Relaxed surfaces of FeCo3Al2 (P-3m1)

Miller indices refer to the conventional cell with roughly a = 4.0 Å, c = 4.9 Å. A slab's termination, or an adsorbate's site, needn't be the most stable one. Unless it was free, the lattice is the bulk crystal's, which may come from another functional.

A (10-12) slab (12 Al, 18 Co and 6 Fe atoms, net moment 34.7 μB), relaxed in r2SCAN:
36
Lattice="3.9942 0 0 0 8.4842 0 0 0 24.1846" pbc="T T F"
Al 1.997 0.004 7.045
Co 0 1.438 7.098
Al 1.997 2.856 7.059
Co 0 4.273 7.086
Co 0 7.075 7.064
Fe 1.997 5.679 7.196
Al 0 0.03 9.088
Co 1.997 1.444 9.095
Fe 0 2.844 9.062
Co 1.997 4.244 9.079
Al 0 5.669 9.094
Co 1.997 7.092 9.101
Fe 1.997 0.028 11.092
Co 0 1.43 11.067
Al 1.997 2.842 11.089
Co 0 4.262 11.088
Al 1.997 5.681 11.112
Co 0 7.104 11.103
Al 0 0.027 13.072
Co 1.997 1.445 13.096
Al 0 2.866 13.096
Co 1.997 4.277 13.118
Fe 0 5.68 13.093
Co 1.997 7.088 13.082
Al 1.997 0.038 15.091
Co 0 1.464 15.106
Fe 1.997 2.864 15.123
Co 0 4.264 15.089
Al 1.997 5.678 15.097
Co 0 7.1 15.083
Fe 0 0.029 16.989
Co 1.997 1.435 17.099
Al 0 2.852 17.126
Co 1.997 4.27 17.086
Al 0 5.704 17.14
Co 1.997 7.117 17.121

A (11-20) slab (12 Al, 18 Co and 6 Fe atoms, net moment 34.8 μB), relaxed in r2SCAN:
36
Lattice="4.9111 0 0 0 6.9182 0 0 0 24.1256" pbc="T T F"
Al 3.275 2.291 7.047
Al 1.636 4.627 7.047
Co 2.456 0 7.054
Co 0.795 2.294 7.064
Co 4.116 4.624 7.064
Fe 0 0 7.166
Fe 0 3.459 9.035
Al 1.638 1.161 9.068
Co 4.118 1.154 9.075
Co 2.456 3.459 9.064
Co 0.794 5.764 9.075
Al 3.273 5.757 9.068
Fe 0 0 11.073
Co 2.456 0 11.056
Co 0.798 2.308 11.059
Al 3.282 2.311 11.071
Al 1.629 4.607 11.071
Co 4.113 4.61 11.059
Al 1.629 1.148 13.054
Co 4.113 1.151 13.067
Fe 0 3.459 13.053
Co 2.456 3.459 13.07
Co 0.798 5.767 13.067
Al 3.282 5.77 13.054
Fe 0 0 15.091
Co 2.456 0 15.062
Co 0.794 2.305 15.051
Al 3.273 2.298 15.057
Al 1.638 4.62 15.057
Co 4.118 4.613 15.051
Fe 0 3.459 16.959
Al 1.636 1.168 17.079
Co 4.116 1.165 17.061
Co 2.456 3.459 17.072
Co 0.795 5.753 17.061
Al 3.275 5.75 17.079

A (0001) slab (12 Al, 18 Co and 6 Fe atoms, net moment 34.3 μB), relaxed in r2SCAN:
36
Lattice="3.9942 0 0 0 6.9182 0 0 0 28.8733" pbc="T T F"
Co 0 6.912 7.314
Al 1.997 1.358 7.854
Al 0 4.485 7.915
Co 1.997 5.852 8.611
Co 0 2.248 8.75
Fe 1.997 3.483 9.447
Fe 0 6.903 9.62
Co 1.997 1.172 10.335
Co 0 4.597 10.324
Al 1.997 5.769 11.133
Al 0 2.305 11.17
Co 1.997 3.469 11.944
Co 0 6.913 12.009
Al 1.997 1.16 12.814
Al 0 4.607 12.813
Co 0 2.306 13.637
Co 1.997 5.766 13.633
Fe 1.997 3.462 14.42
Fe 0 6.916 14.453
Co 1.997 1.153 15.236
Co 0 4.611 15.24
Al 0 2.299 16.059
Al 1.997 5.77 16.06
Co 1.997 3.464 16.864
Co 0 6.909 16.929
Al 1.997 1.154 17.703
Al 0 4.608 17.74
Co 0 2.287 18.538
Co 1.997 5.78 18.55
Fe 1.997 3.474 19.254
Fe 0 6.894 19.426
Co 1.997 1.211 20.123
Co 0 4.525 20.262
Al 0 2.101 21.02
Al 1.997 5.892 20.958
Co 1.997 3.466 21.56

A (10-13) slab (28 Al, 42 Co and 14 Fe atoms, net moment 82.5 μB), relaxed in r2SCAN:
84
Lattice="7.9885 0 0 1.9971 11.4808 0 0 0 24.4979" pbc="T T F"
Co 7.99 1.187 7.277
Al 2.118 2.509 7.341
Al 5.872 2.505 7.348
Co 7.988 3.802 7.589
Co 3.995 3.952 7.635
Fe 1.982 5.232 7.916
Fe 6.006 5.231 7.92
Co 3.989 6.616 8.047
Co 7.992 6.613 8.034
Al 5.99 7.997 8.248
Al 1.996 8.009 8.253
Co 4.021 9.406 8.551
Co 7.96 9.404 8.563
Al 5.993 10.88 8.731
Al 1.994 10.737 8.806
Co 1.936 0.719 8.989
Co 6.05 0.721 8.998
Fe 3.994 2.08 9.226
Fe 7.987 2.158 9.375
Co 2.012 3.504 9.554
Co 5.976 3.503 9.559
Al 3.994 4.904 9.832
Al 7.988 4.888 9.803
Co 1.993 6.28 10.051
Co 5.995 6.278 10.054
Al 3.998 7.681 10.279
Al 7.984 7.676 10.275
Co 1.995 9.05 10.529
Co 5.993 9.075 10.507
Fe 3.999 10.455 10.719
Fe 7.984 10.46 10.732
Co 3.995 0.363 10.964
Co 7.987 0.354 11.003
Al 2 1.745 11.243
Al 5.988 1.744 11.256
Co 3.995 3.141 11.505
Co 7.987 3.163 11.547
Al 5.987 4.547 11.807
Al 2.001 4.551 11.796
Co 3.995 5.947 12.039
Co 7.988 5.942 12.034
Fe 1.997 7.328 12.249
Fe 5.991 7.328 12.249
Co 3.995 8.714 12.464
Co 7.988 8.709 12.459
Al 1.993 10.105 12.702
Al 5.996 10.109 12.691
Co 1.999 0.012 12.951
Co 5.99 0.035 12.993
Al 3.998 1.432 13.242
Al 7.985 1.431 13.255
Co 1.998 2.822 13.494
Co 5.99 2.813 13.534
Fe 3.999 4.196 13.766
Fe 7.984 4.202 13.779
Co 1.999 5.607 13.969
Co 5.99 5.582 13.991
Al 3.999 6.981 14.223
Al 7.985 6.976 14.219
Co 2.001 8.376 14.447
Co 5.988 8.379 14.444
Al 3.995 9.769 14.695
Al 7.989 9.752 14.666
Co 1.982 11.152 14.944
Co 6.007 11.153 14.939
Fe 1.998 1.018 15.123
Fe 5.992 1.096 15.272
Co 3.936 2.455 15.5
Co 8.05 2.456 15.509
Al 2.001 3.92 15.692
Al 5.99 3.777 15.767
Co 4.023 5.252 15.935
Co 7.962 5.251 15.947
Al 1.998 6.648 16.245
Al 5.992 6.66 16.25
Co 3.99 8.043 16.464
Co 7.994 8.041 16.451
Fe 2.012 9.425 16.582
Fe 5.977 9.425 16.578
Co 7.988 10.704 16.863
Co 3.994 10.854 16.909
Al 4.114 0.671 17.15
Al 7.868 0.667 17.157
Co 1.995 1.989 17.221
